Relaxed structures from a DFT study of CF adsorbed on Si(100)-(2×1), with one Cl on each dimer atom

They can include metastable forms and reference structures, such as a clean host or a free molecule. Learned potentials proposed many of the starting structures, and made any amorphous part.

A slab (CCl8FH16Si56, net moment 1 μB), relaxed in r2SCAN+rVV10 with the first 32 atoms held:
82
Lattice="10.8715 0 0 0 10.8715 0 0 0 28" pbc="T T F"
H 0.805 0.805 5.004
H 6.24 0.804 5
H 1.913 1.913 5.004
H 7.35 1.914 5
H 3.523 3.523 5.004
H 8.958 3.522 5
H 4.63 4.63 5.004
H 10.068 4.632 5
H 0.804 6.24 5
H 6.241 6.241 5.004
H 7.348 7.348 5.004
H 1.914 7.35 5
H 3.522 8.958 5
H 8.959 8.959 5.004
H 4.632 10.068 5
H 10.066 10.066 5.004
Si 0 0 5.927
Si 5.436 0 5.927
Si 2.718 2.718 5.927
Si 8.154 2.718 5.927
Si 0 5.436 5.927
Si 5.436 5.436 5.927
Si 2.718 8.154 5.927
Si 8.154 8.154 5.927
Si 4.077 1.359 7.286
Si 9.513 1.359 7.286
Si 1.359 4.077 7.286
Si 6.795 4.077 7.286
Si 4.077 6.795 7.286
Si 9.513 6.795 7.286
Si 1.359 9.513 7.286
Si 6.795 9.513 7.286
Si 8.138 0.017 8.645
Si 5.462 2.692 8.64
Si 10.86 2.734 8.642
Si 8.165 5.42 8.643
Si 2.692 5.462 8.64
Si 0.017 8.137 8.646
Si 5.42 8.165 8.643
Si 2.734 10.86 8.642
Si 1.363 1.363 9.948
Si 4.077 4.077 9.906
Si 9.512 9.512 9.943
Si 9.514 4.077 10.05
Si 6.79 6.79 9.95
Si 4.077 9.514 10.05
Si 6.801 1.353 10.074
Si 1.354 6.801 10.074
Si 0 0.001 11.275
Si 2.739 2.739 11.255
Si 5.414 5.414 11.258
Si 8.153 8.153 11.275
Si 8.178 2.716 11.45
Si 2.716 8.177 11.45
Si 10.85 5.438 11.451
Si 5.438 10.849 11.451
Si 4.019 1.396 12.694
Si 1.397 4.02 12.695
Si 6.758 4.13 12.695
Si 4.13 6.758 12.696
Si 9.573 1.303 12.752
Si 9.451 6.849 12.752
Si 6.849 9.451 12.753
Si 1.304 9.573 12.751
Si 2.226 0.513 13.942
Si 0.512 2.226 13.942
Si 7.64 5.926 13.943
Si 5.926 7.64 13.943
Si 5.248 2.904 14.011
Si 2.906 5.246 14.013
Si 10.361 8.663 13.951
Si 8.664 10.361 13.952
C 4.086 4.083 14.839
Cl 6.221 1.927 15.512
Cl 1.933 6.213 15.52
Cl 2.756 0.065 15.88
Cl 0.064 2.757 15.88
Cl 8.088 5.397 15.881
Cl 5.396 8.088 15.881
Cl 10.657 8.37 15.965
Cl 8.373 10.653 15.967
F 4.132 4.128 16.184

A slab (CCl8FH16Si56, net moment 1 μB), relaxed in r2SCAN+rVV10 with the first 32 atoms held:
82
Lattice="10.8715 0 0 0 10.8715 0 0 0 28" pbc="T T F"
H 0.805 0.805 5.004
H 6.24 0.804 5
H 1.913 1.913 5.004
H 7.35 1.914 5
H 3.523 3.523 5.004
H 8.958 3.522 5
H 4.63 4.63 5.004
H 10.068 4.632 5
H 0.804 6.24 5
H 6.241 6.241 5.004
H 7.348 7.348 5.004
H 1.914 7.35 5
H 3.522 8.958 5
H 8.959 8.959 5.004
H 4.632 10.068 5
H 10.066 10.066 5.004
Si 0 0 5.927
Si 5.436 0 5.927
Si 2.718 2.718 5.927
Si 8.154 2.718 5.927
Si 0 5.436 5.927
Si 5.436 5.436 5.927
Si 2.718 8.154 5.927
Si 8.154 8.154 5.927
Si 4.077 1.359 7.286
Si 9.513 1.359 7.286
Si 1.359 4.077 7.286
Si 6.795 4.077 7.286
Si 4.077 6.795 7.286
Si 9.513 6.795 7.286
Si 1.359 9.513 7.286
Si 6.795 9.513 7.286
Si 8.13 0.026 8.643
Si 5.456 2.7 8.643
Si 10.847 2.74 8.641
Si 8.174 5.414 8.644
Si 2.698 5.457 8.644
Si 0.025 8.132 8.641
Si 5.416 8.171 8.643
Si 2.742 10.846 8.643
Si 1.356 1.357 9.913
Si 4.078 4.08 9.928
Si 6.794 6.791 9.929
Si 9.515 9.514 9.913
Si 6.792 1.365 10.078
Si 9.509 4.076 10.078
Si 1.363 6.795 10.078
Si 4.081 9.506 10.078
Si 0 0 11.237
Si 2.714 2.711 11.234
Si 8.158 8.16 11.234
Si 5.436 5.435 11.264
Si 5.437 0 11.468
Si 8.146 2.727 11.483
Si 0 5.435 11.468
Si 2.727 8.143 11.483
Si 9.573 1.292 12.716
Si 4.011 1.426 12.711
Si 1.421 4.005 12.714
Si 9.451 6.866 12.713
Si 6.862 9.445 12.713
Si 1.3 9.579 12.715
Si 6.724 4.149 12.757
Si 4.149 6.722 12.758
Si 2.209 0.508 13.927
Si 0.499 2.212 13.922
Si 3.225 4.896 13.933
Si 7.65 5.973 13.935
Si 10.376 8.658 13.921
Si 8.665 10.363 13.929
Si 4.942 3.184 13.971
Si 5.932 7.686 13.972
Cl 5.46 2.333 15.785
Cl 8.247 5.414 15.848
Cl 2.632 5.456 15.848
Cl 5.424 8.535 15.789
Cl 2.625 0.019 15.884
Cl 0.015 2.718 15.862
C 5.432 5.432 15.933
Cl 10.864 8.151 15.859
Cl 8.254 10.849 15.887
F 5.436 5.428 17.2

A slab (CCl8FH16Si56, net moment 1 μB), relaxed in r2SCAN+rVV10 with the first 32 atoms held:
82
Lattice="10.8715 0 0 0 10.8715 0 0 0 28" pbc="T T F"
H 0.805 0.805 5.004
H 6.24 0.804 5
H 1.913 1.913 5.004
H 7.35 1.914 5
H 3.523 3.523 5.004
H 8.958 3.522 5
H 4.63 4.63 5.004
H 10.068 4.632 5
H 0.804 6.24 5
H 6.241 6.241 5.004
H 7.348 7.348 5.004
H 1.914 7.35 5
H 3.522 8.958 5
H 8.959 8.959 5.004
H 4.632 10.068 5
H 10.066 10.066 5.004
Si 0 0 5.927
Si 5.436 0 5.927
Si 2.718 2.718 5.927
Si 8.154 2.718 5.927
Si 0 5.436 5.927
Si 5.436 5.436 5.927
Si 2.718 8.154 5.927
Si 8.154 8.154 5.927
Si 4.077 1.359 7.286
Si 9.513 1.359 7.286
Si 1.359 4.077 7.286
Si 6.795 4.077 7.286
Si 4.077 6.795 7.286
Si 9.513 6.795 7.286
Si 1.359 9.513 7.286
Si 6.795 9.513 7.286
Si 2.7 5.446 8.625
Si 0.01 8.137 8.625
Si 5.426 8.172 8.624
Si 2.736 10.862 8.625
Si 8.149 0.018 8.659
Si 5.453 2.714 8.659
Si 10.854 2.724 8.659
Si 8.159 5.419 8.659
Si 1.366 1.324 9.957
Si 4.07 4.114 9.958
Si 1.337 6.773 10.017
Si 6.759 6.802 9.957
Si 4.099 9.535 10.017
Si 9.549 9.507 9.958
Si 6.79 1.356 10.078
Si 9.517 4.081 10.079
Si 2.718 2.719 11.247
Si 8.154 8.154 11.247
Si 5.341 5.532 11.332
Si 2.717 8.155 11.303
Si 0.095 10.779 11.332
Si 8.153 2.718 11.455
Si 0.009 5.446 11.474
Si 5.426 10.863 11.474
Si 9.598 1.274 12.704
Si 4.004 1.421 12.723
Si 1.429 4.016 12.724
Si 6.708 4.164 12.704
Si 9.45 6.866 12.724
Si 6.856 9.442 12.723
Si 3.911 6.96 13.04
Si 1.523 9.348 13.041
Si 0.477 2.235 13.934
Si 4.956 3.203 13.933
Si 7.668 5.914 13.934
Si 8.638 10.394 13.933
Si 2.208 0.558 13.988
Si 3.225 4.88 13.989
Si 5.992 7.646 13.988
Si 10.314 8.661 13.988
C 2.719 8.155 14.103
F 2.724 8.159 15.416
Cl 8.141 0.075 15.85
Cl 5.511 2.702 15.848
Cl 10.794 2.735 15.849
Cl 8.166 5.36 15.851
Cl 2.727 0.309 15.968
Cl 2.706 5.128 15.969
Cl 10.563 8.14 15.968
Cl 5.744 8.166 15.967

A slab (CCl8FH16Si56, net moment 1 μB), relaxed in r2SCAN+rVV10 with the first 32 atoms held:
82
Lattice="10.8715 0 0 0 10.8715 0 0 0 28" pbc="T T F"
H 0.805 0.805 5.004
H 6.24 0.804 5
H 1.913 1.913 5.004
H 7.35 1.914 5
H 3.523 3.523 5.004
H 8.958 3.522 5
H 4.63 4.63 5.004
H 10.068 4.632 5
H 0.804 6.24 5
H 6.241 6.241 5.004
H 7.348 7.348 5.004
H 1.914 7.35 5
H 3.522 8.958 5
H 8.959 8.959 5.004
H 4.632 10.068 5
H 10.066 10.066 5.004
Si 0 0 5.927
Si 5.436 0 5.927
Si 2.718 2.718 5.927
Si 8.154 2.718 5.927
Si 0 5.436 5.927
Si 5.436 5.436 5.927
Si 2.718 8.154 5.927
Si 8.154 8.154 5.927
Si 4.077 1.359 7.286
Si 9.513 1.359 7.286
Si 1.359 4.077 7.286
Si 6.795 4.077 7.286
Si 4.077 6.795 7.286
Si 9.513 6.795 7.286
Si 1.359 9.513 7.286
Si 6.795 9.513 7.286
Si 10.854 2.728 8.625
Si 8.164 5.418 8.624
Si 2.708 5.454 8.625
Si 0.018 8.144 8.625
Si 8.137 0.005 8.659
Si 5.441 2.701 8.659
Si 5.431 8.171 8.659
Si 2.735 10.867 8.659
Si 1.352 1.395 9.957
Si 4.041 4.083 9.957
Si 9.491 4.055 10.017
Si 1.381 6.817 10.018
Si 6.831 6.788 9.957
Si 9.519 9.476 9.958
Si 6.799 1.363 10.078
Si 4.073 9.509 10.078
Si 0 0 11.246
Si 5.436 5.436 11.246
Si 2.623 2.813 11.332
Si 0 5.436 11.303
Si 8.248 8.059 11.332
Si 5.435 0 11.454
Si 8.163 2.727 11.473
Si 2.709 8.145 11.474
Si 9.583 1.298 12.723
Si 3.99 1.445 12.704
Si 6.734 4.148 12.723
Si 4.138 6.723 12.724
Si 6.88 9.426 12.703
Si 1.288 9.575 12.724
Si 1.194 4.242 13.04
Si 9.677 6.631 13.039
Si 2.239 0.486 13.934
Si 4.951 3.196 13.933
Si 5.921 7.675 13.934
Si 8.631 10.388 13.932
Si 0.507 2.162 13.988
Si 3.275 4.927 13.988
Si 7.598 5.943 13.988
Si 10.363 8.711 13.988
C 0.001 5.438 14.103
F 0.001 5.439 15.416
Cl 8.076 0.016 15.848
Cl 5.45 2.642 15.849
Cl 5.422 8.228 15.85
Cl 2.792 10.858 15.85
Cl 10.856 2.413 15.967
Cl 3.025 5.446 15.967
Cl 7.849 5.421 15.966
Cl 0.009 8.462 15.968
